Relaxed structures from a DFT study of the etch step (*Ge)(*GeCl)(*Si)SiCl + H(g) → (*Ge)(*Si)SiHCl + *GeCl• (H• breaking the Si-Ge dimer bond, from the Si side) on Si0.5Ge0.5(100)-(2×1), with one Cl on each dimer atom

They can include metastable forms and reference structures, such as a clean host or a free molecule. Learned potentials proposed many of the starting structures, and made any amorphous part.

A slab (Cl8Ge28H17Si28, net moment 1 μB), relaxed in r2SCAN+rVV10 with the first 32 atoms held:
81
Lattice="11.0667 0 0 0 11.0667 0 0 0 25" pbc="T T F"
H 3.596 0.844 6.008
H 9.13 0.837 6.005
H 4.705 1.918 6.013
H 10.255 1.961 6.027
H 0.814 3.578 6.035
H 6.37 3.603 6.013
H 1.926 4.693 6.019
H 7.489 4.716 6.039
H 9.122 6.337 6.039
H 3.593 6.367 6
H 4.722 7.495 6.027
H 10.248 7.492 6.04
H 0.82 9.111 6.042
H 6.348 9.117 6.04
H 1.931 10.231 6.012
H 7.464 10.232 6.009
Ge 2.767 0 6.954
Ge 8.3 0 6.954
Si 0 2.767 6.954
Ge 5.533 2.767 6.954
Ge 2.767 5.533 6.954
Si 8.3 5.533 6.954
Si 0 8.3 6.954
Si 5.533 8.3 6.954
Si 1.383 1.383 8.337
Ge 6.917 1.383 8.337
Si 4.15 4.15 8.337
Ge 9.683 4.15 8.337
Si 1.383 6.917 8.337
Si 6.917 6.917 8.337
Ge 4.15 9.683 8.337
Ge 9.683 9.683 8.337
Si 2.725 2.806 9.663
Si 0.044 5.517 9.699
Ge 5.546 5.525 9.712
Ge 2.752 8.289 9.737
Si 8.259 8.301 9.686
Si 5.549 11.046 9.716
Ge 0.005 0.036 9.751
Ge 8.322 2.742 9.78
Ge 4.111 1.388 10.983
Ge 9.66 6.899 10.997
Si 1.366 4.124 11.113
Si 6.93 4.158 11.077
Si 1.403 9.71 11.073
Si 9.696 1.373 11.194
Ge 4.194 6.939 11.185
Ge 6.909 9.663 11.17
Si 2.771 0.015 12.386
Ge 5.519 2.765 12.387
Si 8.273 5.544 12.386
Ge 11.051 8.331 12.378
Si 0.003 2.746 12.516
Ge 2.75 5.521 12.538
Si 5.55 8.305 12.648
Ge 8.34 11.051 12.64
Si 1.371 1.29 13.799
Ge 9.652 4.193 13.824
Si 4.099 9.782 13.837
Ge 6.821 1.417 13.935
Ge 4.233 4.162 13.914
Si 7.001 6.856 13.897
Ge 1.334 6.965 13.884
Si 9.765 9.599 13.946
Ge 3.081 2.372 15.066
Ge 7.769 3.317 15.134
Si 6.059 5.1 15.143
Si 10.642 5.944 15.08
Ge 8.922 7.673 15.141
Ge 2.261 8.879 15.089
Si 0.479 10.594 15.093
Si 5.395 0.047 15.266
Cl 6.633 9.803 16.275
H 4.673 0.744 16.359
Cl 0.005 0.069 17.01
Cl 0.116 5.37 16.965
Cl 2.556 2.836 17.105
Cl 5.557 5.616 17.059
Cl 2.834 8.453 17.132
Cl 8.267 2.811 17.177
Cl 8.746 7.839 17.302

A slab (Cl8Ge28H17Si28, net moment 1 μB), relaxed in r2SCAN+rVV10 with the first 32 atoms held:
81
Lattice="11.0667 0 0 0 11.0667 0 0 0 25" pbc="T T F"
H 3.596 0.844 6.008
H 9.13 0.837 6.005
H 4.705 1.918 6.013
H 10.255 1.961 6.027
H 0.814 3.578 6.035
H 6.37 3.603 6.013
H 1.926 4.693 6.019
H 7.489 4.716 6.039
H 9.122 6.337 6.039
H 3.593 6.367 6
H 4.722 7.495 6.027
H 10.248 7.492 6.04
H 0.82 9.111 6.042
H 6.348 9.117 6.04
H 1.931 10.231 6.012
H 7.464 10.232 6.009
Ge 2.767 0 6.954
Ge 8.3 0 6.954
Si 0 2.767 6.954
Ge 5.533 2.767 6.954
Ge 2.767 5.533 6.954
Si 8.3 5.533 6.954
Si 0 8.3 6.954
Si 5.533 8.3 6.954
Si 1.383 1.383 8.337
Ge 6.917 1.383 8.337
Si 4.15 4.15 8.337
Ge 9.683 4.15 8.337
Si 1.383 6.917 8.337
Si 6.917 6.917 8.337
Ge 4.15 9.683 8.337
Ge 9.683 9.683 8.337
Si 2.734 2.806 9.668
Si 0.043 5.521 9.694
Ge 5.534 5.535 9.724
Ge 2.752 8.28 9.739
Si 8.26 8.291 9.681
Si 5.537 11.056 9.704
Ge 0.004 0.041 9.757
Ge 8.331 2.742 9.776
Ge 4.123 1.393 11.005
Ge 9.654 6.888 11.005
Si 1.384 4.151 11.101
Si 6.94 4.159 11.061
Ge 6.877 9.649 11.127
Si 1.4 9.701 11.067
Si 9.714 1.402 11.209
Ge 4.158 6.924 11.221
Ge 5.559 2.783 12.394
Si 8.272 5.517 12.394
Ge 11.059 8.311 12.376
Si 2.774 11.056 12.382
Si 0.064 2.785 12.517
Ge 2.729 5.497 12.616
Si 5.526 8.315 12.639
Ge 8.32 11.027 12.558
Si 1.437 1.331 13.79
Ge 9.715 4.236 13.844
Si 6.967 6.847 13.839
Ge 6.824 1.341 13.906
Ge 4.238 4.103 13.949
Si 9.742 9.629 13.862
Si 4.072 9.761 13.886
Ge 1.304 6.99 13.967
Si 0.398 10.693 15.014
Si 4.994 0.438 15.144
Ge 3.264 2.192 15.115
Ge 7.95 3.123 15.095
Ge 8.802 7.786 15.084
Ge 2.147 8.983 15.133
Si 10.548 6.051 15.162
Si 5.654 5.513 15.263
H 6.398 4.817 16.341
Cl 4.415 6.812 16.284
Cl 10.899 0.216 16.89
Cl 2.718 2.704 17.145
Cl 10.985 5.539 17.093
Cl 8.195 8.269 17.105
Cl 5.496 11.003 17.062
Cl 8.42 2.686 17.154
Cl 2.326 8.851 17.294

A slab (Cl8Ge28H17Si28, net moment 1 μB), relaxed in r2SCAN+rVV10 with the first 32 atoms held:
81
Lattice="11.0667 0 0 0 11.0667 0 0 0 25" pbc="T T F"
H 3.596 0.844 6.008
H 9.13 0.837 6.006
H 4.704 1.918 6.013
H 10.255 1.961 6.027
H 0.814 3.578 6.035
H 6.37 3.603 6.013
H 1.926 4.693 6.019
H 7.489 4.716 6.039
H 9.122 6.337 6.039
H 3.593 6.368 6
H 4.722 7.494 6.027
H 10.248 7.492 6.04
H 0.82 9.111 6.042
H 6.348 9.117 6.04
H 1.931 10.231 6.012
H 7.464 10.232 6.009
Ge 2.767 0 6.954
Ge 8.3 0 6.954
Si 0 2.767 6.954
Ge 5.533 2.767 6.954
Ge 2.767 5.533 6.954
Si 8.3 5.533 6.954
Si 0 8.3 6.954
Si 5.533 8.3 6.954
Si 1.383 1.383 8.337
Ge 6.917 1.383 8.337
Si 4.15 4.15 8.337
Ge 9.683 4.15 8.337
Si 1.383 6.917 8.337
Si 6.917 6.917 8.337
Ge 4.15 9.683 8.337
Ge 9.683 9.683 8.337
Si 2.734 2.8 9.663
Si 0.034 5.519 9.699
Ge 5.534 5.535 9.719
Ge 2.751 8.282 9.736
Si 8.265 8.291 9.677
Si 5.539 11.062 9.709
Ge 0.002 0.043 9.758
Ge 8.333 2.741 9.781
Ge 4.126 1.404 11.014
Ge 9.64 6.887 11.015
Si 1.365 4.122 11.09
Si 6.938 4.164 11.06
Si 1.399 9.703 11.064
Ge 6.908 9.667 11.119
Si 9.717 1.399 11.219
Ge 4.159 6.924 11.212
Ge 5.565 2.797 12.407
Si 8.256 5.516 12.412
Ge 11.053 8.317 12.372
Si 2.772 11.061 12.381
Si 0.059 2.762 12.548
Ge 2.715 5.467 12.566
Si 5.556 8.328 12.598
Ge 8.344 11.033 12.594
Si 1.438 1.296 13.835
Si 6.954 6.868 13.848
Si 4.114 9.765 13.836
Ge 6.837 1.372 13.921
Ge 4.211 4.112 13.94
Ge 9.686 4.222 13.856
Ge 1.298 6.945 13.91
Si 9.777 9.626 13.906
Si 5.006 0.441 15.132
Ge 3.27 2.191 15.122
Ge 8.806 7.782 15.095
Ge 2.26 8.863 15.064
Si 0.504 10.587 15.083
Ge 7.961 3.117 15.194
Si 5.387 5.757 15.216
Si 10.547 6.039 15.152
H 4.363 6.787 15.532
Cl 8.782 2.335 17.032
Cl 6.085 5.096 17.038
Cl 2.71 2.71 17.146
Cl 10.987 5.538 17.085
Cl 8.221 8.321 17.108
Cl 2.73 8.42 17.134
Cl 0.129 10.988 17.053
Cl 5.494 11.01 17.056
